Relaxed surfaces of CaPtIn2 (Cmcm)

Miller indices refer to the conventional cell with roughly a = 4.4 Å, b = 10.4 Å, c = 7.8 Å. A slab's termination, or an adsorbate's site, needn't be the most stable one. Unless it was free, the lattice is the bulk crystal's, which may come from another functional.

A (010) slab (6 Ca, 12 In and 6 Pt atoms), relaxed in r2SCAN:
24
Lattice="4.4255 0 0 0 7.8308 0 0 0 29.3217" pbc="T T F"
Ca 0 5.873 7.705
In 2.213 0.449 8.324
In 2.213 3.467 8.324
Pt 0 1.958 9.142
Pt 2.213 5.873 9.765
In 0 4.312 10.577
In 0 7.435 10.577
Ca 2.213 1.958 11.367
Ca 2.213 5.873 12.738
In 0 0.406 13.567
In 0 3.51 13.567
Pt 2.213 1.958 14.314
Pt 0 5.873 15.007
In 2.213 4.321 15.755
In 2.213 7.425 15.755
Ca 0 1.958 16.584
Ca 0 5.873 17.955
In 2.213 0.396 18.745
In 2.213 3.519 18.745
Pt 0 1.958 19.556
Pt 2.213 5.873 20.18
In 0 4.364 20.998
In 0 7.382 20.998
Ca 2.213 1.958 21.617

A (170) slab (16 Ca, 32 In and 16 Pt atoms), relaxed in r2SCAN:
64
Lattice="7.8308 0 0 0 16.3498 0 0 0 26.4439" pbc="T T F"
In 4.31 13.74 7.681
In 7.436 13.74 7.681
Ca 1.958 16.095 7.735
Pt 5.873 11.536 8.004
In 0.502 10.94 8.881
In 3.413 10.94 8.881
In 4.367 1.64 8.984
In 7.379 1.64 8.984
Pt 1.958 13.357 8.996
Pt 5.873 15.632 9.045
Ca 1.958 3.922 9.059
Ca 5.873 8.739 9.072
Pt 1.958 1.152 10.339
In 4.34 5.821 10.319
In 7.406 5.821 10.319
Ca 1.958 8.169 10.334
Pt 5.873 3.476 10.429
Ca 5.873 12.817 10.524
In 0.388 15.165 10.479
In 3.527 15.165 10.479
Pt 1.958 5.32 11.712
In 0.382 2.995 11.806
In 3.533 2.995 11.806
Pt 5.873 7.673 11.803
In 4.307 10.015 11.814
In 7.439 10.015 11.814
Ca 1.958 12.379 11.798
Ca 5.873 0.633 11.903
In 0.397 7.169 13.145
In 3.518 7.169 13.145
Ca 1.958 0.232 13.194
Ca 5.873 4.802 13.25
Pt 1.958 9.518 13.181
Pt 5.873 11.865 13.263
In 4.313 14.215 13.298
In 7.433 14.215 13.298
Ca 1.958 4.401 14.541
In 4.298 2.039 14.638
In 7.449 2.039 14.638
Ca 5.873 9.005 14.646
In 0.392 11.369 14.63
In 3.524 11.369 14.63
Pt 1.958 13.711 14.641
Pt 5.873 16.063 14.732
Ca 1.958 8.567 15.92
Pt 1.958 1.558 16.015
In 4.304 6.219 15.964
In 7.443 6.219 15.964
Pt 5.873 3.882 16.105
Ca 5.873 13.215 16.11
In 0.425 15.563 16.125
In 3.491 15.563 16.125
Ca 5.873 1.112 17.385
Pt 1.958 5.752 17.398
Pt 5.873 8.027 17.447
Ca 1.958 12.644 17.372
In 0.452 3.394 17.46
In 3.464 3.394 17.46
In 4.418 10.443 17.563
In 7.329 10.443 17.563
Pt 1.958 9.848 18.439
Ca 5.873 5.289 18.709
In 0.395 7.644 18.763
In 3.521 7.644 18.763

A (112) slab (8 Ca, 16 In and 8 Pt atoms), relaxed in r2SCAN:
32
Lattice="5.6826 0 0 -2.2361 11.3042 0 0 0 24.8963" pbc="T T F"
In 3.196 1.226 7.486
Ca -0.592 4.093 7.947
In -0.552 7.499 7.951
Pt -0.34 10.203 7.957
In 2.354 5.996 8.169
Ca 2.408 9.409 8.244
In 0.454 1.036 8.929
Pt 2.137 3.338 8.853
Pt 3.542 7.39 10.375
In -0.571 9.66 10.531
Ca 3.277 1.303 10.891
In 3.478 4.666 10.87
In 0.532 3.22 11.123
Ca 0.662 6.53 11.095
Pt 0.337 0.482 11.72
In 2.228 9.431 11.762
In 3.455 6.843 13.134
Pt 1.899 4.488 13.177
In 1.705 1.75 13.773
Ca -0.662 9.744 13.801
In 4.441 0.304 14.026
Ca 4.641 3.667 14.005
In 0.571 6.614 14.365
Pt 2.141 8.884 14.521
Pt 0.099 1.632 16.043
In 1.783 3.934 15.967
Ca 3.275 6.865 16.652
In 3.329 10.278 16.728
Ca 2.829 0.877 16.949
Pt 0.34 6.071 16.939
In 0.552 8.775 16.945
In 4.723 3.743 17.41

A (130) slab (8 Ca, 16 In and 8 Pt atoms), relaxed in r2SCAN:
32
Lattice="7.8308 0 0 0 8.4536 0 0 0 25.1525" pbc="T T F"
Pt 5.873 7.041 7.899
Ca 5.873 4.027 8.021
In 4.274 0.783 8.279
In 7.472 0.783 8.279
In 0.493 6.164 8.53
In 3.422 6.164 8.53
Ca 1.958 3.072 9.059
Pt 1.958 8.365 9.443
Pt 5.873 2.102 10.248
Ca 5.873 7.37 10.68
In 4.307 4.315 11.024
In 7.44 4.315 11.024
In 0.4 1.165 11.394
In 3.515 1.165 11.394
Ca 1.958 6.538 11.774
Pt 1.958 3.371 12.147
Pt 5.873 5.551 13.006
Ca 5.873 2.384 13.378
In 4.316 7.758 13.759
In 7.431 7.758 13.759
In 0.391 4.607 14.128
In 3.524 4.607 14.128
Ca 1.958 1.553 14.472
Pt 1.958 6.821 14.905
Pt 5.873 0.558 15.71
Ca 5.873 5.851 16.094
In 4.409 2.759 16.623
In 7.338 2.759 16.623
In 0.359 8.14 16.874
In 3.557 8.14 16.874
Ca 1.958 4.896 17.131
Pt 1.958 1.881 17.253
